Relaxed point defects in BeZn3S4 (I-42m)

Each is one defect in a periodic cell, named by the atoms that it adds and removes. Nearby atoms may have rearranged, and its site needn't be the most stable one. Unless it was free, the lattice is the bulk crystal's, which may come from another functional.

Zn in place of one S atom (Be6S23Zn19, charge -4), relaxed in r2SCAN+rVV10:
48
Lattice="2.6222 -7.8665 -5.2235 2.6222 7.8665 -5.2235 7.8665 -2.6222 5.2235" pbc="T T T"
Zn 5.837 0.656 -8.831
Zn 5.24 -2.529 -7.761
S 3.839 -3.799 -6.442
S 6.775 -1.499 -6.368
S 3.756 1.555 -6.321
Zn 5.35 0.088 -5.475
Be 2.647 -2.565 -5.27
Zn 5.18 5.306 -5.167
Be 7.877 -2.723 -5.135
Zn 4.713 -5.721 -4.602
S 11.767 -3.994 -4.094
S 3.912 -1.341 -4.056
S 6.689 -3.896 -3.955
S 9.165 -1.429 -3.98
S 6.675 1.42 -4.013
S 3.79 3.871 -3.95
Zn 2.958 -5.144 -2.75
Zn 5.275 -7.51 -2.723
Zn 5.252 -2.661 -2.688
Zn 7.876 -0.039 -2.672
Zn 7.791 5.237 -2.66
Zn 7.863 -5.23 -2.555
Zn 10.71 -2.523 -2.629
Zn 2.662 -0.026 -2.607
Zn 5.172 2.553 -2.621
Zn 10.469 2.572 -2.644
S 9.195 -9.323 -1.309
S 9.328 -3.94 -1.271
S 1.188 -1.284 -1.32
S 6.49 -1.232 -1.262
S 6.437 3.96 -1.267
S 4.011 1.181 -1.231
S 9.205 1.2 -1.242
S 6.593 -6.457 -1.073
S 4.064 -3.9 -1.111
Be 10.367 5.107 -0.177
Be 5.293 -5.212 0.012
Zn 7.891 -2.623 -0.019
Be 5.192 -0.06 -0.045
Zn 7.72 2.506 0.016
Zn 8.028 -7.899 0.105
Be 10.38 0.013 0.096
S 9.296 -6.338 1.216
S 6.482 -4.005 1.245
S 4.028 -1.241 1.213
S 9.192 -1.22 1.312
S 6.371 1.133 1.264
Zn 7.848 0.05 2.708

Zn in place of one S atom (Be6S23Zn19, charge +3, atomic moments summing to 0.5 μB), relaxed in r2SCAN+rVV10:
48
Lattice="2.6222 -7.8665 -5.2235 2.6222 7.8665 -5.2235 7.8665 -2.6222 5.2235" pbc="T T T"
Zn 5.524 0.287 -8.048
Zn 5.215 -2.762 -7.872
Zn 8.122 -0.1 -7.66
Zn 5.143 2.89 -7.664
S 6.571 -1.381 -6.499
S 3.882 1.339 -6.494
S 3.82 -3.884 -6.441
Zn 5.53 -4.98 -5.46
Be 2.645 -2.599 -5.219
Be 7.935 -2.639 -5.174
Be 7.867 2.627 -5.188
Zn 5.232 5.245 -5.212
Zn 5.248 -0.005 -5.058
S 6.683 -3.784 -3.954
S 11.901 -3.818 -3.989
S 3.835 -1.411 -3.963
S 9.079 -1.352 -4.012
S 6.659 1.412 -3.967
S 3.873 3.814 -4.01
Zn 7.905 -5.234 -2.618
Zn 5.262 -2.568 -2.589
Zn 10.339 -2.62 -2.618
Zn 2.611 0.032 -2.641
Zn 7.864 0.01 -2.585
Zn 5.257 2.605 -2.598
S 9.249 -9.248 -1.273
S 1.241 -1.231 -1.264
S 6.501 -6.409 -1.21
S 4.073 -3.985 -1.202
S 9.269 -4.032 -1.214
S 6.474 -1.194 -1.216
S 4.009 1.203 -1.222
S 9.302 1.238 -1.247
S 6.469 4.048 -1.236
Be 10.19 4.949 -0.383
Zn 7.762 2.507 -0.104
Zn 7.873 -7.866 0.006
Zn 7.847 -2.622 -0.01
Be 5.263 0.01 0.007
Be 10.447 0.045 0.03
S 9.291 -6.486 1.196
S 6.472 -4.015 1.232
S 3.991 -1.201 1.202
S 9.279 -1.231 1.187
S 6.465 1.212 1.252
Zn 7.872 -5.248 2.554
Zn 5.222 -2.627 2.557
Zn 7.895 -0.031 2.558

Zn in place of one S atom (Be6S23Zn19, charge -1, atomic moments summing to 0.6 μB), relaxed in r2SCAN+rVV10:
48
Lattice="2.6222 -7.8665 -5.2235 2.6222 7.8665 -5.2235 7.8665 -2.6222 5.2235" pbc="T T T"
Zn 5.248 -2.549 -7.875
Zn 7.504 0.424 -7.543
Zn 5.658 2.222 -7.511
S 3.843 -3.778 -6.537
S 6.629 -1.43 -6.389
S 3.804 1.36 -6.364
Zn 5.278 -5.209 -5.312
Be 2.632 -2.719 -5.18
Be 7.866 -2.638 -5.182
Zn 5.214 -0.056 -5.156
Zn 5.189 5.324 -5.182
Zn 10.568 -0.05 -5.139
Zn 3.754 -6.71 -4.354
S 11.832 -3.852 -4.054
S 6.659 -3.847 -3.961
S 6.672 1.373 -3.98
S 3.822 3.856 -3.994
S 3.822 -1.458 -3.939
S 9.099 -1.424 -3.943
Zn 10.576 2.424 -2.696
Zn 5.263 2.633 -2.664
Zn 7.669 5.337 -2.713
Zn 7.857 -5.258 -2.578
Zn 5.231 -2.672 -2.571
Zn 10.498 -2.66 -2.568
Zn 7.829 -0.05 -2.569
Zn 2.6 -0.005 -2.599
S 9.142 -9.287 -1.358
S 1.169 -1.311 -1.347
S 4.073 1.219 -1.318
S 9.266 -4.06 -1.167
S 6.424 -1.248 -1.169
S 9.25 1.184 -1.233
S 6.436 4.027 -1.242
S 6.558 -6.44 -1.077
S 4.051 -3.96 -1.065
Be 10.297 5.1 -0.286
Zn 7.841 -2.656 0.045
Be 5.149 0.005 0.025
Be 10.452 -0.016 0.032
Zn 7.824 2.59 -0.021
Be 5.313 -5.204 0.094
S 6.421 1.214 1.227
S 9.488 -6.719 1.33
S 6.478 -4.018 1.345
S 9.229 -1.225 1.259
S 3.771 -1.013 1.296
Zn 7.835 0.011 2.628

Zn in place of one S atom (Be6S23Zn19, charge -3, atomic moments summing to 0.5 μB), relaxed in r2SCAN+rVV10:
48
Lattice="2.6222 -7.8665 -5.2235 2.6222 7.8665 -5.2235 7.8665 -2.6222 5.2235" pbc="T T T"
Zn 5.23 -2.547 -7.81
Zn 5.598 2.23 -7.651
S 3.867 -3.789 -6.463
S 6.684 -1.41 -6.413
S 3.767 1.392 -6.321
Be 2.639 -2.666 -5.199
Be 7.902 -2.601 -5.209
Zn 5.257 -0.035 -5.221
Zn 5.175 5.309 -5.212
Zn 5.313 -5.353 -4.894
Zn 3.602 -6.741 -4.346
S 11.773 -3.917 -4.034
S 9.158 -1.388 -3.978
S 6.676 1.393 -3.989
S 3.803 3.858 -3.976
S 6.773 -3.764 -3.925
S 3.851 -1.419 -3.944
Zn 10.523 2.481 -2.706
Zn 4.942 -7.356 -2.568
Zn 7.849 -5.266 -2.556
Zn 5.225 -2.692 -2.587
Zn 10.532 -2.623 -2.576
Zn 7.862 -0.044 -2.612
Zn 5.228 2.607 -2.646
Zn 2.595 -0.016 -2.542
S 9.126 -9.335 -1.367
S 1.12 -1.313 -1.328
S 4.093 1.189 -1.295
S 6.447 4.01 -1.26
S 9.28 -4.028 -1.186
S 6.471 -1.25 -1.21
S 9.224 1.195 -1.222
S 6.548 -6.458 -1.093
S 4.024 -3.98 -1.106
Be 10.249 5.08 -0.195
Be 5.297 -5.217 0.038
Zn 7.862 -2.644 0.036
Be 5.18 -0.049 -0.002
Zn 7.765 2.557 0.027
Zn 8.008 -7.888 0.05
Be 10.42 -0.016 0.063
S 3.874 -1.132 1.218
S 9.392 -6.55 1.278
S 6.464 -4.028 1.28
S 9.21 -1.222 1.305
S 6.399 1.165 1.265
Zn 5.085 -2.569 2.469
Zn 7.849 0.019 2.725

Be in place of one S atom (Be7S23Zn18, charge +4), loosely relaxed in r2SCAN+rVV10:
48
Lattice="2.6222 -7.8665 -5.2235 2.6222 7.8665 -5.2235 7.8665 -2.6222 5.2235" pbc="T T T"
Zn 5.217 -2.847 -7.958
Zn 8.213 -0.159 -7.63
Be 4.973 -0.251 -7.549
S 6.482 -1.267 -6.63
S 3.985 1.268 -6.627
S 3.833 -3.873 -6.469
Zn 5.559 -4.941 -5.495
Be 2.67 -2.57 -5.25
Be 7.996 -2.703 -5.106
Zn 5.286 0.05 -4.956
S 9.056 -1.288 -4.065
S 3.917 3.782 -4.055
S 6.682 -3.768 -3.952
S 11.952 -3.756 -3.963
S 3.849 -1.388 -3.978
S 6.699 1.459 -3.95
Zn 10.241 -2.6 -2.692
Zn 7.912 -5.231 -2.631
Zn 5.265 -2.537 -2.591
Zn 2.627 0.048 -2.642
Zn 7.868 0.036 -2.568
Zn 5.269 2.609 -2.581
Zn 2.462 -4.868 -2.405
S 9.265 -9.236 -1.28
S 1.257 -1.217 -1.274
S 9.331 1.255 -1.254
S 6.5 -6.392 -1.234
S 4.087 -3.971 -1.225
S 9.276 -4.014 -1.238
S 6.485 -1.174 -1.225
S 4.017 1.216 -1.224
S 6.485 4.077 -1.247
Be 10.225 4.98 -0.397
Zn 7.736 2.483 -0.142
Zn 7.904 -7.83 -0.028
Be 5.26 -5.218 0.016
Zn 2.626 -2.604 -0.01
Zn 7.846 -2.613 -0.033
Be 5.277 0.026 0
Be 10.386 0.084 0.083
S 9.304 -6.449 1.163
S 6.486 -4.005 1.212
S 4.011 -1.203 1.178
S 9.285 -1.241 1.175
S 6.478 1.218 1.248
Zn 7.888 -5.221 2.532
Zn 5.258 -2.611 2.534
Zn 7.906 -0.036 2.543

Be in place of one S atom (Be7S23Zn18, charge -2), relaxed in r2SCAN+rVV10:
48
Lattice="2.6222 -7.8665 -5.2235 2.6222 7.8665 -5.2235 7.8665 -2.6222 5.2235" pbc="T T T"
Zn 5.247 -2.567 -7.774
Zn 5.47 2.159 -7.605
S 6.702 -1.308 -6.507
S 3.916 -3.887 -6.411
S 3.747 1.342 -6.3
Be 7.846 -2.57 -5.254
Be 2.667 -2.737 -5.179
Zn 5.258 -0.081 -5.201
Zn 10.549 -0.025 -5.178
Zn 5.178 5.317 -5.206
Zn 5.342 -5.571 -5.053
Be 3.56 -6.54 -4.279
S 11.827 -3.888 -4.016
S 6.692 -3.816 -4.013
S 9.108 -1.408 -3.965
S 6.67 1.375 -3.986
S 3.805 3.862 -3.979
S 3.843 -1.459 -3.943
Zn 5.044 -7.039 -2.779
Zn 5.255 2.638 -2.667
Zn 7.871 -5.218 -2.606
Zn 5.23 -2.729 -2.59
Zn 10.512 -2.652 -2.586
Zn 2.593 -0.041 -2.572
Zn 7.84 -0.05 -2.58
Zn 10.551 2.494 -2.648
S 9.12 -9.287 -1.357
S 1.129 -1.256 -1.28
S 4.13 1.157 -1.342
S 6.439 4.032 -1.255
S 9.301 -4.079 -1.176
S 6.465 -1.302 -1.197
S 9.234 1.191 -1.218
S 6.538 -6.403 -1.129
S 3.986 -4.008 -1.12
Be 10.32 5.252 -0.129
Zn 7.88 -2.681 0.045
Be 5.198 -0.058 -0.004
Zn 7.809 2.601 0.012
Be 5.276 -5.207 0.053
Be 10.423 -0.013 0.072
S 3.825 -1.063 1.245
S 6.427 1.187 1.237
S 9.413 -6.65 1.319
S 6.464 -4.027 1.307
S 9.215 -1.234 1.298
Zn 5.07 -2.537 2.494
Zn 7.851 0.029 2.69

Be in place of one S atom (Be7S23Zn18, charge -4), loosely relaxed in r2SCAN+rVV10:
48
Lattice="2.6222 -7.8665 -5.2235 2.6222 7.8665 -5.2235 7.8665 -2.6222 5.2235" pbc="T T T"
Zn 5.256 -2.513 -7.786
S 3.837 -3.775 -6.473
S 6.719 -1.44 -6.361
S 3.794 1.475 -6.329
Zn 5.281 0.022 -5.304
Zn 5.204 5.295 -5.199
Be 7.853 -2.669 -5.143
Zn 4.742 -5.683 -4.804
S 11.843 -3.883 -4.058
S 6.678 -3.881 -3.977
S 3.866 -1.382 -4.003
S 9.159 -1.399 -3.981
S 6.672 1.411 -3.986
S 3.812 3.867 -3.953
Be 3.449 -7.002 -3.833
Zn 5.128 -7.526 -2.767
Zn 2.939 -5.317 -2.791
Zn 5.243 -2.701 -2.659
Zn 7.794 5.257 -2.657
Zn 7.82 -5.247 -2.574
Zn 10.637 -2.547 -2.605
Zn 2.641 -0.015 -2.575
Zn 7.885 -0.028 -2.635
Zn 5.206 2.586 -2.597
Zn 10.478 2.575 -2.643
S 9.207 -9.307 -1.31
S 9.289 -3.965 -1.261
S 1.178 -1.275 -1.304
S 6.481 -1.245 -1.26
S 4.027 -3.969 -1.154
S 4.04 1.189 -1.242
S 9.226 1.21 -1.213
S 6.453 3.993 -1.236
S 6.534 -6.485 -1.125
Be 5.274 -5.233 -0.006
Be 10.487 -5.209 -0.04
Zn 7.869 -2.632 0.002
Be 5.202 -0.058 -0.037
Zn 8.009 -7.872 0.06
Be 10.43 -0.016 0.076
Zn 7.784 2.577 0.083
S 9.293 -6.371 1.223
S 6.456 -4.023 1.246
S 4.022 -1.238 1.204
S 9.205 -1.222 1.301
S 6.385 1.158 1.254
Zn 7.843 0.052 2.692
Be 7.829 -2.65 5.101

Be in place of one S atom (Be7S23Zn18, charge +1, atomic moments summing to 0.5 μB), relaxed in r2SCAN+rVV10:
48
Lattice="2.6222 -7.8665 -5.2235 2.6222 7.8665 -5.2235 7.8665 -2.6222 5.2235" pbc="T T T"
Zn 5.307 -2.788 -7.776
Be 5.277 0.054 -7.716
S 6.583 -1.246 -6.587
S 3.97 1.347 -6.565
S 3.893 -3.907 -6.396
Be 2.654 -2.66 -5.211
Be 7.911 -2.586 -5.195
Be 2.631 2.64 -5.213
Zn 5.245 -0.002 -5.059
Zn 5.206 -5.32 -4.957
S 6.696 -3.745 -3.993
S 9.093 -1.326 -4.012
S 6.661 1.435 -3.959
S 3.895 3.828 -4.028
S 11.962 -3.773 -3.906
S 3.845 -1.417 -3.944
Zn 5.024 -7.255 -3.059
Zn 3.194 -5.465 -3.035
Zn 7.845 -5.202 -2.597
Zn 5.273 -2.617 -2.559
Zn 10.34 -2.581 -2.57
Zn 7.852 0.023 -2.582
Zn 2.658 0.055 -2.609
Zn 5.248 2.629 -2.573
S 9.255 -9.253 -1.278
S 6.425 -6.457 -1.282
S 4.01 -4.058 -1.278
S 1.232 -1.221 -1.277
S 9.273 -4.046 -1.194
S 6.466 -1.188 -1.191
S 9.307 1.242 -1.23
S 3.998 1.28 -1.189
S 6.485 4.083 -1.228
Be 10.239 5 -0.298
Zn 7.777 2.544 -0.06
Zn 7.866 -7.81 -0.044
Be 5.26 -5.216 -0.031
Zn 2.657 -2.62 -0.038
Zn 7.856 -2.622 0.013
Be 5.202 0.022 0.007
S 9.397 -6.6 1.233
S 9.298 -1.217 1.197
S 3.875 -1.089 1.232
S 6.47 -4.016 1.25
S 6.462 1.229 1.27
Zn 7.941 -5.314 2.533
Zn 5.167 -2.54 2.526
Zn 7.924 0.01 2.596

Be in place of one S atom (Be7S23Zn18, charge -1, atomic moments summing to 0.6 μB), loosely relaxed in r2SCAN+rVV10:
48
Lattice="2.6222 -7.8665 -5.2235 2.6222 7.8665 -5.2235 7.8665 -2.6222 5.2235" pbc="T T T"
Zn 5.26 -2.556 -7.846
Zn 5.55 2.239 -7.449
S 3.883 -3.812 -6.522
S 6.66 -1.35 -6.459
S 3.766 1.341 -6.311
Zn 5.152 -5.475 -5.246
Be 2.659 -2.737 -5.214
Be 7.842 -2.622 -5.222
Zn 5.235 -0.071 -5.154
Zn 10.509 -0.03 -5.188
Zn 5.212 5.325 -5.158
Be 3.527 -6.428 -4.195
S 6.624 -3.879 -4.04
S 11.872 -3.825 -4.04
S 3.832 -1.478 -3.955
S 9.087 -1.424 -3.958
S 6.671 1.374 -3.971
S 3.831 3.856 -3.981
Zn 10.593 2.45 -2.652
Zn 4.856 -7.357 -2.569
Zn 7.836 -5.235 -2.621
Zn 5.249 -2.713 -2.605
Zn 10.499 -2.653 -2.582
Zn 7.836 -0.051 -2.564
Zn 2.623 -0.024 -2.615
Zn 5.263 2.635 -2.641
S 9.185 -9.257 -1.335
S 1.196 -1.268 -1.293
S 4.084 1.19 -1.321
S 6.457 4.047 -1.254
S 6.497 -6.436 -1.16
S 9.275 -4.085 -1.198
S 6.441 -1.283 -1.187
S 9.255 1.191 -1.221
S 4.044 -3.97 -1.072
Zn 7.877 -2.671 0.025
Be 5.184 -0.014 0.003
Zn 7.841 2.626 -0.012
Be 5.307 -5.218 0.082
Be 10.441 -0.009 0.064
S 6.438 1.225 1.209
S 9.475 -6.732 1.299
S 6.51 -4.039 1.325
S 9.227 -1.234 1.272
S 3.834 -1.033 1.294
Zn 5.116 -2.534 2.518
Zn 7.849 0.047 2.614
Be 7.753 -2.669 5.02

Be in place of one S atom (Be7S23Zn18, charge -3, atomic moments summing to 0.6 μB), loosely relaxed in r2SCAN+rVV10:
48
Lattice="2.6222 -7.8665 -5.2235 2.6222 7.8665 -5.2235 7.8665 -2.6222 5.2235" pbc="T T T"
Zn 5.229 -2.55 -7.781
Zn 5.502 2.223 -7.744
S 6.7 -1.366 -6.454
S 3.872 -3.817 -6.44
S 3.77 1.389 -6.32
Be 2.629 -2.682 -5.201
Be 7.852 -2.599 -5.218
Zn 5.262 -0.05 -5.228
Zn 5.191 5.3 -5.209
Zn 5.242 -5.555 -4.945
Be 3.605 -6.675 -4.214
S 11.821 -3.881 -4.023
S 6.698 -3.822 -3.986
S 3.845 -1.428 -3.957
S 9.128 -1.398 -3.973
S 6.666 1.394 -3.989
S 3.804 3.863 -3.966
Zn 5.01 -7.251 -2.756
Zn 10.513 2.537 -2.666
Zn 7.85 -5.244 -2.593
Zn 5.217 -2.722 -2.604
Zn 10.535 -2.62 -2.584
Zn 2.6 -0.026 -2.557
Zn 7.86 -0.032 -2.606
Zn 5.238 2.626 -2.638
S 9.159 -9.308 -1.326
S 1.14 -1.271 -1.286
S 4.106 1.171 -1.306
S 9.28 -4.034 -1.204
S 6.475 -1.276 -1.227
S 9.23 1.2 -1.215
S 6.449 4.02 -1.242
S 6.526 -6.441 -1.135
S 3.991 -4.01 -1.141
Be 10.368 5.211 -0.101
Zn 7.962 -7.872 0.041
Be 5.275 -5.216 0.022
Zn 7.874 -2.652 0.03
Be 5.203 -0.065 -0.014
Zn 7.803 2.591 0.041
Be 10.429 -0.013 0.069
S 3.91 -1.149 1.219
S 6.418 1.173 1.245
S 9.339 -6.525 1.286
S 6.454 -4.019 1.27
S 9.211 -1.224 1.304
Zn 5.121 -2.559 2.518
Zn 7.85 0.034 2.716

One interstitial Be atom (Be13S48Zn36, charge +2), relaxed in r2SCAN+rVV10:
97
Lattice="-7.8665 -7.8665 -5.2235 7.8665 -7.8665 -5.2235 5.2444 -5.2444 10.447" pbc="T T T"
S 1.233 -14.487 -9.208
Zn -0.026 -13.112 -7.836
S 1.39 -11.891 -6.458
S 1.414 -17.111 -6.438
S -1.399 -14.332 -6.449
Be 2.529 -13.112 -5.222
Zn -5.222 -10.483 -5.237
Zn -0.028 -10.497 -5.227
Zn 5.249 -10.294 -5.218
S 3.813 -17.163 -3.967
S 1.394 -14.34 -3.989
S -1.398 -11.905 -3.994
S 3.919 -11.923 -4.034
S -3.821 -9.089 -3.991
S 1.413 -9.111 -4.013
S 6.67 -9.053 -3.955
S -1.373 -6.666 -4.025
S 3.837 -6.639 -3.997
Zn -2.627 -5.246 -2.795
Zn -5.296 -7.941 -2.685
Zn 2.593 -15.745 -2.606
Zn -0.019 -13.13 -2.608
Zn -2.625 -10.523 -2.625
Zn 7.888 -10.477 -2.599
Zn 0.016 -7.875 -2.633
Zn 5.233 -7.828 -2.607
Zn 2.638 -5.235 -2.611
Zn 2.572 -10.416 -2.542
Zn 5.243 -13.112 -2.433
S -1.195 -9.3 -1.267
S 3.993 -14.539 -1.212
S 1.234 -11.738 -1.243
S 6.493 -11.685 -1.209
S 4.044 -9.265 -1.237
S 1.221 -6.471 -1.245
S -3.95 -6.433 -1.194
S -1.299 -4.055 -1.195
S 4.025 -4.026 -1.228
Be 5.248 -20.956 0.007
Be 5.232 -15.742 0.022
Zn 2.607 -13.126 0.028
Zn 7.863 -13.116 0.031
Be 0.006 -10.516 -0.007
Be 5.244 -10.482 0.025
Zn -2.627 -8.063 -0.009
Zn 2.636 -7.86 -0.003
Zn 7.842 -7.871 0.011
Be -2.621 -5.243 -0.003
Be 0.089 -5.242 -0.002
Be 5.244 -5.249 0
S 4.014 -16.964 1.233
S 1.212 -14.529 1.239
S 6.455 -14.515 1.232
S -1.226 -11.717 1.226
S 4.013 -11.711 1.226
S 9.261 -11.708 1.235
S 1.212 -9.26 1.209
S 6.462 -9.266 1.244
S 4.024 -6.47 1.228
S -1.297 -6.434 1.188
S 1.226 -4.007 1.231
Zn 2.619 -15.747 2.61
Zn 7.844 -15.734 2.613
Zn -0.01 -13.126 2.601
Zn 5.227 -13.115 2.602
Zn 10.489 -13.087 2.61
Zn -2.629 -10.518 2.611
Zn 2.617 -10.494 2.605
Zn 7.856 -10.498 2.615
Zn 5.245 -7.86 2.614
Zn 2.635 -5.242 2.596
Zn 0.047 -7.951 2.681
S 3.84 -14.341 3.981
S 9.062 -14.309 3.966
S 1.39 -11.898 3.976
S 6.634 -11.897 3.979
S 11.885 -11.892 4.001
S -1.434 -9.09 3.982
S 3.831 -9.082 3.981
S 9.073 -9.098 3.993
S 1.381 -6.619 3.973
S 6.637 -6.649 4.001
S 3.836 -3.844 3.988
Be 2.624 -13.117 5.194
Be 7.857 -13.088 5.219
Zn -0.011 -10.493 5.186
Zn 5.251 -10.479 5.185
Zn 10.48 -10.483 5.221
Be 2.612 -7.858 5.193
Be 7.86 -7.87 5.225
Zn 5.239 -5.241 5.214
Be 2.613 -2.643 5.222
S 1.367 -9.064 6.422
S 3.815 -6.638 6.448
S 6.63 -9.105 6.461
Zn 5.293 -7.783 7.755
S 6.449 -6.474 9.231

One Zn vacancy (Be12S48Zn35, charge -2), relaxed in r2SCAN+rVV10:
95
Lattice="-7.8665 -7.8665 -5.2235 7.8665 -7.8665 -5.2235 5.2444 -5.2444 10.447" pbc="T T T"
Be -0.003 -15.723 -10.415
S 1.217 -14.51 -9.182
Zn -0.057 -13.167 -7.748
S 1.404 -11.887 -6.451
S 1.384 -17.113 -6.372
Be 2.602 -13.13 -5.167
Zn -0.005 -10.508 -5.215
Zn 5.262 -10.459 -5.184
Be -2.631 -7.87 -5.22
S 1.384 -14.348 -4.068
S 3.847 -17.145 -3.988
S -1.41 -11.89 -3.99
S 3.865 -11.87 -3.985
S -3.859 -9.068 -3.984
S 1.4 -9.087 -3.993
S 6.656 -9.073 -3.955
S 3.855 -6.651 -3.986
S -1.398 -6.639 -3.995
Zn 2.565 -15.68 -2.692
Zn 0.055 -13.164 -2.695
Zn 5.24 -13.103 -2.594
Zn -2.637 -10.497 -2.631
Zn 2.633 -10.485 -2.601
Zn 0 -7.87 -2.614
Zn -2.627 -5.249 -2.597
Zn 2.634 -5.238 -2.622
Zn 7.922 -10.427 -2.522
Zn -5.307 -7.922 -2.533
Zn 5.3 -7.804 -2.533
S 1.224 -16.95 -1.259
S 4.023 -19.754 -1.222
S 4.014 -14.53 -1.242
S 1.205 -11.712 -1.248
S 6.461 -11.706 -1.227
S -1.233 -9.267 -1.237
S 4.021 -9.266 -1.231
S -4.024 -6.459 -1.233
S 1.221 -6.457 -1.237
S 6.481 -6.481 -1.152
S -1.223 -4.011 -1.226
S 3.996 -3.999 -1.233
Be 5.264 -5.263 -0.053
Zn 2.61 -18.338 -0.003
Be 5.232 -15.732 0.005
Zn 2.607 -13.121 -0.031
Zn 7.868 -13.084 0.002
Be 0.001 -10.491 -0.01
Zn -2.647 -7.868 0.002
Zn 2.643 -7.856 -0.006
Be 0.002 -5.236 0.008
Zn 2.609 -2.616 0.021
Be 5.262 -10.465 0.056
S 4.033 -16.965 1.243
S 1.216 -14.521 1.223
S 6.466 -14.505 1.233
S -1.224 -11.713 1.229
S 3.992 -11.732 1.228
S 9.276 -11.708 1.235
S 1.224 -9.266 1.228
S 6.481 -9.253 1.161
S -1.229 -6.463 1.233
S 4.019 -6.456 1.232
S 1.202 -4.012 1.247
Zn 7.818 -10.424 2.536
Zn 5.293 -7.922 2.529
Zn 2.624 -15.744 2.607
Zn 7.854 -15.737 2.622
Zn -0.001 -13.119 2.604
Zn 5.246 -13.093 2.613
Zn 10.489 -13.096 2.608
Zn -2.63 -10.489 2.612
Zn 2.627 -10.49 2.613
Zn 0.001 -7.863 2.606
Zn 2.626 -5.24 2.6
S -1.408 -14.321 3.998
S 3.844 -14.331 3.992
S 9.096 -14.33 3.992
S 1.386 -11.886 3.995
S 6.658 -11.881 3.981
S -1.397 -9.086 3.993
S 3.845 -9.074 3.982
S 6.652 -6.658 3.953
S 1.397 -6.64 3.992
S 3.862 -3.864 3.989
Be 7.87 -13.099 5.224
Zn 5.247 -10.482 5.199
Be 2.621 -7.869 5.22
Be 7.865 -7.871 5.189
Zn 5.268 -5.268 5.188
Be 2.602 -2.601 5.171
Zn -0.022 -10.498 5.251
S 6.639 -9.082 6.447
S 1.399 -9.087 6.461
S 3.848 -6.642 6.452
Zn 5.245 -7.862 7.835

One Be vacancy (Be11S48Zn36, charge -2), relaxed in r2SCAN+rVV10:
95
Lattice="-7.8665 -7.8665 -5.2235 7.8665 -7.8665 -5.2235 5.2444 -5.2444 10.447" pbc="T T T"
S 1.229 -14.507 -9.212
Zn 0.063 -13.137 -7.872
S 1.396 -11.871 -6.433
Be 2.619 -13.108 -5.221
Zn -0.004 -10.482 -5.211
Zn 5.27 -10.454 -5.166
Be -2.642 -7.868 -5.223
S 3.848 -17.127 -4.015
S 1.384 -14.341 -4.003
S -1.403 -11.894 -3.986
S 3.832 -11.9 -3.985
S -3.855 -9.086 -3.992
S 1.405 -9.081 -3.979
S 6.632 -9.103 -3.988
S 3.854 -6.65 -3.988
S -1.409 -6.641 -3.987
Zn 2.611 -15.755 -2.631
Zn -0.007 -13.126 -2.61
Zn 5.241 -13.112 -2.611
Zn -2.643 -10.481 -2.625
Zn 2.635 -10.488 -2.605
Zn 7.803 -10.462 -2.644
Zn 0 -7.856 -2.607
Zn 5.277 -7.931 -2.643
Zn -5.274 -7.805 -2.644
Zn -2.616 -5.216 -2.599
Zn 2.641 -5.243 -2.626
S 9.264 -9.269 -1.261
S 6.466 -6.466 -1.253
S 4.016 -14.531 -1.243
S -4.025 -11.705 -1.23
S 1.215 -11.714 -1.232
S 6.455 -11.727 -1.216
S -1.224 -9.268 -1.237
S 4.003 -9.265 -1.205
S -4.008 -6.455 -1.22
S 1.228 -6.457 -1.233
S -1.217 -4.013 -1.223
S 4.031 -4.038 -1.225
Zn 2.586 -2.586 -0.065
Be 5.239 -15.761 0
Zn 2.622 -13.123 -0.005
Zn 7.854 -13.123 0.009
Be -0.018 -10.5 0.011
Be 5.23 -10.502 0.003
Be 10.469 -10.471 -0.015
Zn -2.618 -7.853 0.002
Zn 2.608 -7.865 0.013
Zn 7.857 -7.878 -0.043
Be 5.258 -5.262 -0.016
Be 0.005 -5.225 0.005
S 4.017 -16.968 1.232
S 1.228 -14.515 1.215
S 6.466 -14.538 1.241
S -1.224 -11.709 1.246
S 4.011 -11.72 1.245
S 9.255 -11.715 1.209
S 1.21 -9.273 1.242
S 6.457 -9.273 1.226
S -1.21 -6.463 1.242
S 4.018 -6.463 1.236
S 1.225 -4.012 1.235
Zn 2.613 -15.757 2.599
Zn 7.892 -15.737 2.632
Zn -0.044 -13.173 2.641
Zn 5.241 -13.136 2.61
Zn 10.525 -13.048 2.645
Zn -2.679 -10.523 2.648
Zn 2.605 -10.502 2.629
Zn 7.874 -10.495 2.598
Zn -0.012 -7.876 2.638
Zn 5.244 -7.87 2.605
Zn 2.61 -5.226 2.609
S 3.831 -14.343 3.991
S 9.097 -14.323 3.991
S 1.387 -11.897 3.99
S 6.643 -11.898 3.976
S 11.884 -11.884 3.99
S -1.4 -9.101 3.996
S 3.847 -9.087 3.99
S 9.075 -9.086 3.983
S 1.405 -6.642 3.994
S 6.632 -6.645 3.997
Be 7.885 -13.107 5.224
Zn 5.244 -10.497 5.221
Zn 10.519 -10.529 5.161
Be 7.866 -7.875 5.219
Be 2.638 -7.85 5.239
Zn -0.031 -10.527 5.292
Zn 5.236 -5.238 5.25
S 1.415 -9.075 6.449
S 6.641 -9.104 6.439
S 3.848 -6.642 6.472
Zn 5.296 -7.841 7.871
S 6.469 -6.477 9.21
